Relaxed structures from a DFT study of the reaction SiH2(g) + H* → SiH3* (insertion in a surface bond) at a surface C atom at a step's edge on H-covered 4H-SiC(0001) with bilayer steps

They can include metastable forms and reference structures, such as a clean host or a free molecule. Learned potentials proposed many of the starting structures, and made any amorphous part.

A slab (C80H66Si81), relaxed in r2SCAN+rVV10 with the first 96 atoms held:
227
Lattice="12.2996 0 0 0 21.3035 0 0 0 22.5" pbc="T T F"
H 0 1.775 6
H 3.075 1.775 6
H 6.15 1.775 6
H 9.225 1.775 6
H 1.537 4.438 6
H 4.612 4.438 6
H 7.687 4.438 6
H 10.762 4.438 6
H 0 7.101 6
H 3.075 7.101 6
H 6.15 7.101 6
H 9.225 7.101 6
H 1.537 9.764 6
H 4.612 9.764 6
H 7.687 9.764 6
H 10.762 9.764 6
H 0 12.427 6
H 3.075 12.427 6
H 6.15 12.427 6
H 9.225 12.427 6
H 1.537 15.09 6
H 4.612 15.09 6
H 7.687 15.09 6
H 10.762 15.09 6
H 0 17.753 6
H 3.075 17.753 6
H 6.15 17.753 6
H 9.225 17.753 6
H 1.537 20.416 6
H 4.612 20.416 6
H 7.687 20.416 6
H 10.762 20.416 6
C 0 1.775 7.08
C 3.075 1.775 7.08
C 6.15 1.775 7.08
C 9.225 1.775 7.08
C 1.537 4.438 7.08
C 4.612 4.438 7.08
C 7.687 4.438 7.08
C 10.762 4.438 7.08
C 0 7.101 7.08
C 3.075 7.101 7.08
C 6.15 7.101 7.08
C 9.225 7.101 7.08
C 1.537 9.764 7.08
C 4.612 9.764 7.08
C 7.687 9.764 7.08
C 10.762 9.764 7.08
C 0 12.427 7.08
C 3.075 12.427 7.08
C 6.15 12.427 7.08
C 9.225 12.427 7.08
C 1.537 15.09 7.08
C 4.612 15.09 7.08
C 7.687 15.09 7.08
C 10.762 15.09 7.08
C 0 17.753 7.08
C 3.075 17.753 7.08
C 6.15 17.753 7.08
C 9.225 17.753 7.08
C 1.537 20.416 7.08
C 4.612 20.416 7.08
C 7.687 20.416 7.08
C 10.762 20.416 7.08
Si 0 0 7.707
Si 3.075 0 7.707
Si 6.15 0 7.707
Si 9.225 0 7.707
Si 1.537 2.663 7.707
Si 4.612 2.663 7.707
Si 7.687 2.663 7.707
Si 10.762 2.663 7.707
Si 0 5.326 7.707
Si 3.075 5.326 7.707
Si 6.15 5.326 7.707
Si 9.225 5.326 7.707
Si 1.537 7.989 7.707
Si 4.612 7.989 7.707
Si 7.687 7.989 7.707
Si 10.762 7.989 7.707
Si 0 10.652 7.707
Si 3.075 10.652 7.707
Si 6.15 10.652 7.707
Si 9.225 10.652 7.707
Si 1.537 13.315 7.707
Si 4.612 13.315 7.707
Si 7.687 13.315 7.707
Si 10.762 13.315 7.707
Si 0 15.978 7.707
Si 3.075 15.978 7.707
Si 6.15 15.978 7.707
Si 9.225 15.978 7.707
Si 1.537 18.641 7.707
Si 4.612 18.641 7.707
Si 7.687 18.641 7.707
Si 10.762 18.641 7.707
C 0 0.006 9.546
C 3.075 0.006 9.546
C 6.15 0.006 9.546
C 9.225 0.007 9.546
C 1.538 2.649 9.577
C 4.612 2.65 9.577
C 7.687 2.65 9.578
C 10.762 2.65 9.578
C 0 5.298 9.601
C 3.075 5.302 9.606
C 6.15 5.298 9.601
C 9.225 5.297 9.601
C 1.538 7.968 9.606
C 4.612 7.968 9.606
C 7.687 7.968 9.601
C 10.763 7.968 9.601
C 0.002 10.644 9.608
C 3.075 10.643 9.612
C 6.148 10.644 9.608
C 9.225 10.647 9.601
C 1.538 13.32 9.596
C 4.612 13.32 9.595
C 7.687 13.321 9.595
C 10.763 13.321 9.595
C 0 15.994 9.6
C 3.075 15.994 9.6
C 6.15 15.994 9.6
C 9.225 15.994 9.6
C 1.537 18.677 9.649
C 4.612 18.677 9.649
C 7.687 18.677 9.649
C 10.762 18.677 9.649
Si 0 1.757 10.171
Si 3.075 1.757 10.171
Si 6.15 1.757 10.171
Si 9.225 1.757 10.172
Si 1.538 4.401 10.227
Si 4.612 4.401 10.227
Si 7.687 4.401 10.23
Si 10.762 4.401 10.23
Si 0 7.067 10.236
Si 3.075 7.073 10.25
Si 6.15 7.067 10.236
Si 9.225 7.066 10.233
Si 1.539 9.741 10.248
Si 4.611 9.741 10.248
Si 7.689 9.747 10.234
Si 10.76 9.747 10.234
Si 0 12.428 10.206
Si 3.075 12.428 10.208
Si 6.149 12.428 10.206
Si 9.225 12.428 10.204
Si 1.538 15.1 10.214
Si 4.612 15.1 10.214
Si 7.687 15.1 10.214
Si 10.762 15.1 10.214
Si 0 17.772 10.245
Si 3.075 17.772 10.245
Si 6.15 17.772 10.245
Si 9.225 17.772 10.245
Si 1.537 20.497 10.257
Si 4.612 20.497 10.257
Si 7.687 20.497 10.257
Si 10.762 20.497 10.257
H 0 12.463 11.698
H 3.075 12.462 11.7
H 6.149 12.463 11.698
H 9.225 12.459 11.696
H 1.538 15.092 11.705
H 4.612 15.092 11.704
H 7.687 15.093 11.704
H 10.762 15.092 11.704
H 0 17.735 11.736
H 3.075 17.735 11.736
H 6.15 17.735 11.736
H 9.225 17.735 11.736
C 0 1.588 12.047
C 3.075 1.588 12.047
C 6.15 1.588 12.047
C 9.225 1.588 12.048
C 1.538 4.292 12.11
C 4.612 4.292 12.11
C 7.687 4.295 12.117
C 10.762 4.295 12.117
C 0 6.994 12.127
C 6.15 6.995 12.127
C 9.225 6.994 12.12
C 1.534 9.637 12.129
C 4.617 9.637 12.129
C 7.695 9.643 12.1
C 10.755 9.643 12.1
C 3.075 7.005 12.154
Si 1.537 0.52 12.347
Si 4.612 0.52 12.347
Si 7.687 0.52 12.347
Si 10.762 0.52 12.347
H 1.516 10.658 12.534
H 4.633 10.659 12.534
H 7.693 10.656 12.528
H 10.757 10.656 12.528
Si 0.001 3.364 12.717
Si 3.075 3.365 12.715
Si 6.149 3.364 12.717
Si 9.225 3.364 12.719
Si 1.534 6.078 12.74
Si 4.617 6.078 12.739
Si 7.689 6.087 12.736
Si 10.76 6.087 12.736
Si 6.168 8.778 12.742
Si 9.225 8.775 12.739
Si 12.282 8.777 12.742
Si 3.075 8.793 12.807
H 1.538 21.204 13.698
H 4.612 21.204 13.698
H 7.687 21.203 13.698
H 10.762 21.203 13.698
H 0.005 3.354 14.207
H 3.075 3.357 14.205
H 6.145 3.354 14.207
H 9.225 3.351 14.21
H 1.513 6.029 14.228
H 4.638 6.028 14.227
H 7.693 6.093 14.227
H 10.757 6.093 14.227
H 6.242 8.805 14.228
H 9.225 8.788 14.229
H 12.208 8.806 14.227
H 3.073 10.151 14.371
H 4.158 8.239 14.526
H 1.972 8.257 14.547
Si 3.077 8.953 15.322
